Relaxed structures from a DFT study of interstitial O in amorphous InGaZnO4 of low density (4.75 g/cm³)

They can include metastable forms and reference structures, such as a clean host or a free molecule. Learned potentials proposed many of the starting structures, and made any amorphous part.

A periodic cell (Ga24In24O97Zn24, charge -2), relaxed in HSE06:
169
Lattice="13.9776 0 0 0 13.9776 0 0 0 13.9776" pbc="T T T"
In 5.966 4.337 0.042
O 2.143 1.375 0.221
O 12.836 3.111 0.196
In 0.553 4.452 0.227
O 13.191 0.437 0.344
Zn 3.958 0.571 0.319
O 13.354 10.298 0.263
O 10.537 12.684 0.273
O 2.316 5.703 0.513
O 10.575 5.477 0.58
Ga 8.661 5.713 0.836
O 8.858 7.552 0.769
Ga 10.687 7.713 0.791
O 10.307 9.638 0.783
O 7.551 11.524 1.093
In 11.656 11.059 1.161
In 5.414 7.354 1.374
In 8.373 9.496 1.387
O 6.897 5.852 1.459
O 6.319 9.202 1.487
Ga 12.805 1.861 1.581
Zn 10.455 3.684 1.575
O 3.429 8.272 1.646
In 0.848 12.023 1.666
Ga 2.086 7.013 1.752
O 0.336 7.634 1.774
O 4.231 11.373 1.917
O 4.639 0.645 2.028
O 5.703 3.559 2.022
Ga 6.007 10.969 1.996
Zn 1.794 1.293 2.271
O 0.231 4.692 2.255
O 12.885 12.395 2.278
O 1.439 10.203 2.379
O 11.407 7.329 2.472
Ga 3.223 9.9 2.525
O 2.009 13.415 2.525
O 2.812 2.927 2.567
O 8.945 4.623 2.555
O 11.494 2.501 2.725
Ga 4.599 2.347 2.795
O 0.062 1.795 2.87
Zn 3.817 13.116 3.015
Zn 6.813 4.792 3.086
In 13.114 6.281 3.099
O 12.056 10.012 3.142
Ga 1.737 4.195 3.32
O 5.251 6.684 3.343
O 2.235 6.101 3.379
Zn 0.055 9.284 3.432
O 8.935 9.625 3.424
O 6.236 10.976 3.857
Ga 12.595 11.63 3.923
In 10.749 8.623 3.995
In 9.978 5.06 4.272
Ga 3.833 6.093 4.309
O 3.638 9.774 4.297
O 12.063 4.992 4.445
O 5.021 2.106 4.543
In 12.976 2.677 4.493
O 13.471 7.745 4.581
Ga 7.682 10.188 4.623
O 11.194 12.467 4.689
O 0.78 3.747 4.82
O 0.047 10.952 4.765
O 3.477 4.424 4.938
O 9.81 6.986 4.943
O 4.1 13.032 4.901
O 6.637 5.112 5.055
Zn 6.158 7.126 5.082
In 4.702 11.172 5.381
Zn 5.186 3.714 5.515
O 7.203 8.674 5.627
Zn 4.889 0.591 5.696
O 9.184 3.76 5.653
Zn 3.366 8.538 5.723
O 8.253 11.609 5.677
Zn 11.74 13.915 5.654
O 13.236 0.979 5.819
O 4.332 6.964 5.844
Zn 10.133 11.388 5.831
O 10.427 9.459 5.999
Zn 1.953 4.42 6.119
O 6.781 0.493 6.217
O 11.918 3.137 6.389
Zn 12.314 5.005 6.444
In 8.933 7.991 6.527
Zn 0.408 10.5 6.489
In 13.971 7.553 6.59
O 1.659 8.751 6.592
Ga 7.345 12.809 6.723
Zn 10.052 2.502 6.781
In 7.635 4.454 6.824
O 0.25 5.542 6.987
O 4.05 9.833 7.117
O 5.855 11.801 7.067
O 10.66 0.649 7.169
O 5.844 3.525 7.419
O 13.122 9.191 7.519
O 8.376 6.213 7.557
O 4.483 1.291 7.71
O 10.622 11.759 7.676
In 12.622 1.665 7.79
O 2.571 4.396 7.926
O 1.401 11.122 7.996
In 6.746 1.461 8.057
O 11.573 5.832 8.053
In 11.197 9.777 8.124
O 8.429 2.81 8.183
Zn 3.999 3.198 8.215
Ga 2.522 9.579 8.153
Ga 9.92 13.327 8.343
O 8.11 13.487 8.264
Zn 4.899 11.064 8.423
Ga 0.861 4.54 8.525
O 9.853 8.209 8.468
Ga 9.883 6.343 8.631
O 0.246 2.787 8.651
O 13.41 0.144 9.064
O 11.187 2.797 9.119
O 1.55 8.681 9.426
Zn 0.01 9.876 9.399
O 2.643 13.678 9.396
Ga 4.123 0.788 9.467
Ga 2.12 11.957 9.52
O 3.546 10.787 9.632
In 1.115 1.205 9.743
Ga 9.457 3.252 9.673
In 12.005 4.593 9.79
O 12.238 10.555 9.752
O 9.777 5.074 9.944
O 13.95 5.341 9.884
O 5.906 0.86 9.968
O 3.127 2.274 10.017
O 10.526 13.432 10.044
In 12.472 12.598 10.152
O 0.664 11.619 10.545
O 8.852 2.382 11.16
Zn 2.011 8.126 11.168
Zn 9.617 0.497 11.397
Zn 0.892 5.472 11.547
O 2.625 6.415 11.569
O 1.17 1.04 11.75
O 11.755 4.232 11.816
In 6.393 0.876 12.018
O 11.345 1.041 12.235
In 2.895 2.391 12.239
O 12.655 12.454 12.209
O 0.919 9.094 12.37
O 8.098 13.727 12.436
O 4.38 0.726 12.478
O 1.443 3.854 12.459
In 0.285 11.091 12.524
Ga 11.557 2.753 12.865
Ga 8.514 3.121 12.877
O 4.22 3.908 12.857
Ga 3.442 5.6 13.002
Zn 11.779 5.756 13.028
O 13.775 6.085 13.104
O 6.849 2.44 13.23
O 7.984 4.81 13.301
O 11.721 7.715 13.28
Ga 11.815 13.626 13.324
Ga 0.874 0.315 13.38
O 5.005 6.321 13.625
O 1.306 12.515 13.655
In 13.677 8.179 13.781
O 9.993 2.728 13.882
Zn 8.598 12.699 13.97
